Relaxed structures: MoTe2 on MgAl2S4

In the stack, the two sheets are strained by up to about 3% to share a cell.

The stack (Al14Mg7Mo7S28Te14), relaxed in r2SCAN+rVV10:
70
Lattice="9.5529 0 0 4.7765 8.2731 0 0 0 30.3234" pbc="T T F"
S 0.001 0 6.958
S 6.142 1.183 6.959
S 2.731 2.362 6.959
S 8.872 3.547 6.959
S 5.459 4.726 6.959
S 11.598 5.909 6.959
S 8.19 7.088 6.959
Al 4.096 0.785 7.945
Al 10.236 1.97 7.943
Al 6.826 3.152 7.949
Al 3.411 4.334 7.943
Al 6.142 6.696 7.944
Al 12.283 7.878 7.943
Al 9.553 5.515 7.952
S 4.086 0.789 10.095
S 10.234 1.974 10.093
S 6.821 3.153 10.099
S 3.416 4.341 10.093
S 9.553 5.515 10.102
S 6.145 6.696 10.094
S 12.28 7.876 10.093
Mg 0.001 0.001 11.479
Mg 6.122 1.172 11.486
Mg 2.729 2.385 11.486
Mg 8.865 3.542 11.506
Mg 5.453 4.736 11.509
Mg 11.606 5.904 11.504
Mg 8.186 7.095 11.507
S 2.044 0.402 12.893
S 8.186 1.567 12.892
S 4.778 2.758 12.898
S 10.919 3.94 12.893
S 7.503 5.12 12.898
S 4.097 6.312 12.899
S 10.235 7.486 12.895
Al 2.046 0.395 15.041
Al 8.188 1.568 15.04
Al 4.78 2.758 15.046
Al 10.922 3.938 15.04
Al 7.505 5.12 15.045
Al 4.099 6.306 15.047
Al 10.232 7.488 15.042
S 0.004 0 16.041
S 6.142 1.181 16.037
S 2.733 2.365 16.03
S 8.875 3.538 16.016
S 5.459 4.728 16.038
S 11.598 5.915 16.018
S 8.184 7.089 16.029
Te 7.818 0.562 19.752
Te 1.666 1.74 19.757
Te 5.086 2.926 19.75
Te 8.494 4.117 19.766
Te 11.915 5.282 19.766
Te 5.772 6.476 19.752
Te 9.189 7.658 19.758
Mo 0.308 0.167 21.53
Mo 3.721 1.353 21.527
Mo 7.13 2.531 21.528
Mo 10.543 3.711 21.533
Mo 4.412 4.894 21.529
Mo 7.816 6.087 21.531
Mo 11.232 7.261 21.53
Te 7.816 0.564 23.302
Te 1.674 1.742 23.301
Te 5.087 2.925 23.301
Te 8.495 4.11 23.3
Te 11.914 5.288 23.3
Te 5.77 6.473 23.303
Te 9.184 7.658 23.301
